Relaxed structures: Ga3AlSe4

One point defect at a time was put into Ga3AlSe4: Ga vacancy (site 2 of 3); Se vacancy (site 4 of 4). The perfect cell has 48 atoms. Its lattice was held, and the atoms relaxed.

Ga3AlSe4 (P63mc), relaxed in r2SCAN+D3(BJ)-ATM:
{"group": "P6_3mc", "cell": {"a": 3.755, "c": 32.504}, "sites": [["Al", "2b", "1/3", "2/3", 0.3232], ["Ga", "2a", 0, 0, 0.0726], ["Ga", "2a", 0, 0, 0.4978], ["Ga", "2b", "1/3", "2/3", 0.2468], ["Se", "2a", 0, 0, 0.2109], ["Se", "2a", 0, 0, 0.3578], ["Se", "2b", "1/3", "2/3", 0.4621], ["Se", "2b", "1/3", "2/3", 0.608]]}

A neutral Ga vacancy (site 2 of 3) in Ga3AlSe4 (P63mc), 48-atom cell, relaxed in r2SCAN+D3(BJ):
{"group": "P31m", "cell": {"a": 6.497, "c": 32.334}, "sites": [["Al", "3c", 0, 0.3341, 0.315], ["Al", "3c", 0, 0.6662, 0.8303], ["Ga", "1a", 0, 0, 0.0349], ["Ga", "1a", 0, 0, 0.4966], ["Ga", "1a", 0, 0, 0.572], ["Ga", "2b", "1/3", "2/3", 0.0727], ["Ga", "2b", "1/3", "2/3", 0.4966], ["Ga", "2b", "1/3", "2/3", 0.572], ["Ga", "2b", "1/3", "2/3", 0.996], ["Ga", "3c", 0, 0.334, 0.238], ["Ga", "3c", 0, 0.6659, 0.7533], ["Se", "1a", 0, 0, 0.2021], ["Se", "1a", 0, 0, 0.3497], ["Se", "1a", 0, 0, 0.7172], ["Se", "1a", 0, 0, 0.865], ["Se", "2b", "1/3", "2/3", 0.2015], ["Se", "2b", "1/3", "2/3", 0.3501], ["Se", "2b", "1/3", "2/3", 0.7169], ["Se", "2b", "1/3", "2/3", 0.8654], ["Se", "3c", 0, 0.3333, 0.4606], ["Se", "3c", 0, 0.3333, 0.6078], ["Se", "3c", 0, 0.7017, 0.9732], ["Se", "3c", 0, 0.7019, 0.0955]]}

A neutral Ga vacancy (site 2 of 3) in Ga3AlSe4 (P63mc), 48-atom cell, relaxed in rVV10:
{"group": "P31m", "cell": {"a": 6.645, "c": 32.225}, "sites": [["Al", "3c", 0, 0.3339, 0.3168], ["Al", "3c", 0, 0.6665, 0.8296], ["Ga", "1a", 0, 0, 0.0357], ["Ga", "1a", 0, 0, 0.496], ["Ga", "1a", 0, 0, 0.5732], ["Ga", "2b", "1/3", "2/3", 0.0741], ["Ga", "2b", "1/3", "2/3", 0.496], ["Ga", "2b", "1/3", "2/3", 0.5732], ["Ga", "2b", "1/3", "2/3", 0.9947], ["Ga", "3c", 0, 0.3338, 0.2385], ["Ga", "3c", 0, 0.6662, 0.7512], ["Se", "1a", 0, 0, 0.2016], ["Se", "1a", 0, 0, 0.3521], ["Se", "1a", 0, 0, 0.714], ["Se", "1a", 0, 0, 0.8647], ["Se", "2b", "1/3", "2/3", 0.2011], ["Se", "2b", "1/3", "2/3", 0.3524], ["Se", "2b", "1/3", "2/3", 0.7138], ["Se", "2b", "1/3", "2/3", 0.8651], ["Se", "3c", 0, 0.3333, 0.459], ["Se", "3c", 0, 0.3333, 0.61], ["Se", "3c", 0, 0.7003, 0.0982], ["Se", "3c", 0, 0.7006, 0.9709]]}

A neutral Ga vacancy (site 2 of 3) in Ga3AlSe4 (P63mc), 48-atom cell, relaxed in r2SCAN+D3(BJ)-ATM:
{"group": "P31m", "cell": {"a": 6.505, "c": 32.504}, "sites": [["Al", "3c", 0, 0.334, 0.3149], ["Al", "3c", 0, 0.6663, 0.8301], ["Ga", "1a", 0, 0, 0.035], ["Ga", "1a", 0, 0, 0.4967], ["Ga", "1a", 0, 0, 0.5718], ["Ga", "2b", "1/3", "2/3", 0.0725], ["Ga", "2b", "1/3", "2/3", 0.4967], ["Ga", "2b", "1/3", "2/3", 0.5718], ["Ga", "2b", "1/3", "2/3", 0.9961], ["Ga", "3c", 0, 0.3339, 0.2383], ["Ga", "3c", 0, 0.666, 0.7534], ["Se", "1a", 0, 0, 0.2026], ["Se", "1a", 0, 0, 0.3494], ["Se", "1a", 0, 0, 0.7176], ["Se", "1a", 0, 0, 0.8645], ["Se", "2b", "1/3", "2/3", 0.2021], ["Se", "2b", "1/3", "2/3", 0.3498], ["Se", "2b", "1/3", "2/3", 0.7173], ["Se", "2b", "1/3", "2/3", 0.865], ["Se", "3c", 0, 0.3333, 0.4609], ["Se", "3c", 0, 0.3333, 0.6073], ["Se", "3c", 0, 0.7015, 0.9735], ["Se", "3c", 0, 0.7017, 0.0952]]}

A neutral Se vacancy (site 4 of 4) in Ga3AlSe4 (P63mc), 48-atom cell, relaxed in r2SCAN+D3(BJ):
{"group": "P31m", "cell": {"a": 6.497, "c": 32.334}, "sites": [["Al", "1a", 0, 0, 0.3244], ["Al", "2b", "1/3", "2/3", 0.3242], ["Al", "3c", 0, 0.3338, 0.8208], ["Ga", "1a", 0, 0, 0.2475], ["Ga", "2b", "1/3", "2/3", 0.2473], ["Ga", "3c", 0, 0.3338, 0.7439], ["Ga", "3c", 0, 0.6667, 0.0718], ["Ga", "3c", 0, 0.6667, 0.9966], ["Ga", "3c", 0, 0.6819, 0.5009], ["Ga", "3c", 0, 0.7137, 0.5768], ["Se", "1a", 0, 0, 0.4599], ["Se", "2b", "1/3", "2/3", 0.4677], ["Se", "2b", "1/3", "2/3", 0.6083], ["Se", "3c", 0, 0.3333, 0.1074], ["Se", "3c", 0, 0.3333, 0.9606], ["Se", "3c", 0, 0.6661, 0.3591], ["Se", "3c", 0, 0.6669, 0.2112], ["Se", "3c", 0, 0.667, 0.8556], ["Se", "3c", 0, 0.6679, 0.7078]]}

A neutral Se vacancy (site 4 of 4) in Ga3AlSe4 (P63mc), 48-atom cell, relaxed in rVV10:
{"group": "P31m", "cell": {"a": 6.645, "c": 32.225}, "sites": [["Al", "1a", 0, 0, 0.3247], ["Al", "2b", "1/3", "2/3", 0.3244], ["Al", "3c", 0, 0.3339, 0.8215], ["Ga", "1a", 0, 0, 0.2466], ["Ga", "2b", "1/3", "2/3", 0.2464], ["Ga", "3c", 0, 0.3338, 0.7433], ["Ga", "3c", 0, 0.6667, 0.0733], ["Ga", "3c", 0, 0.6667, 0.9963], ["Ga", "3c", 0, 0.6805, 0.4999], ["Ga", "3c", 0, 0.7127, 0.578], ["Se", "1a", 0, 0, 0.4581], ["Se", "2b", "1/3", "2/3", 0.4654], ["Se", "2b", "1/3", "2/3", 0.6108], ["Se", "3c", 0, 0.3333, 0.1099], ["Se", "3c", 0, 0.3334, 0.9594], ["Se", "3c", 0, 0.666, 0.3598], ["Se", "3c", 0, 0.6669, 0.2093], ["Se", "3c", 0, 0.6671, 0.8568], ["Se", "3c", 0, 0.6682, 0.7062]]}

A neutral Se vacancy (site 4 of 4) in Ga3AlSe4 (P63mc), 48-atom cell, relaxed in r2SCAN+D3(BJ)-ATM:
{"group": "P31m", "cell": {"a": 6.505, "c": 32.504}, "sites": [["Al", "1a", 0, 0, 0.3242], ["Al", "2b", "1/3", "2/3", 0.324], ["Al", "3c", 0, 0.3338, 0.8206], ["Ga", "1a", 0, 0, 0.2477], ["Ga", "2b", "1/3", "2/3", 0.2475], ["Ga", "3c", 0, 0.3337, 0.7441], ["Ga", "3c", 0, 0.6667, 0.0716], ["Ga", "3c", 0, 0.6667, 0.9967], ["Ga", "3c", 0, 0.6817, 0.501], ["Ga", "3c", 0, 0.713, 0.5766], ["Se", "1a", 0, 0, 0.4603], ["Se", "2b", "1/3", "2/3", 0.468], ["Se", "2b", "1/3", "2/3", 0.608], ["Se", "3c", 0, 0.3333, 0.107], ["Se", "3c", 0, 0.3333, 0.961], ["Se", "3c", 0, 0.6661, 0.3587], ["Se", "3c", 0, 0.6669, 0.2116], ["Se", "3c", 0, 0.6669, 0.8553], ["Se", "3c", 0, 0.6678, 0.7082]]}
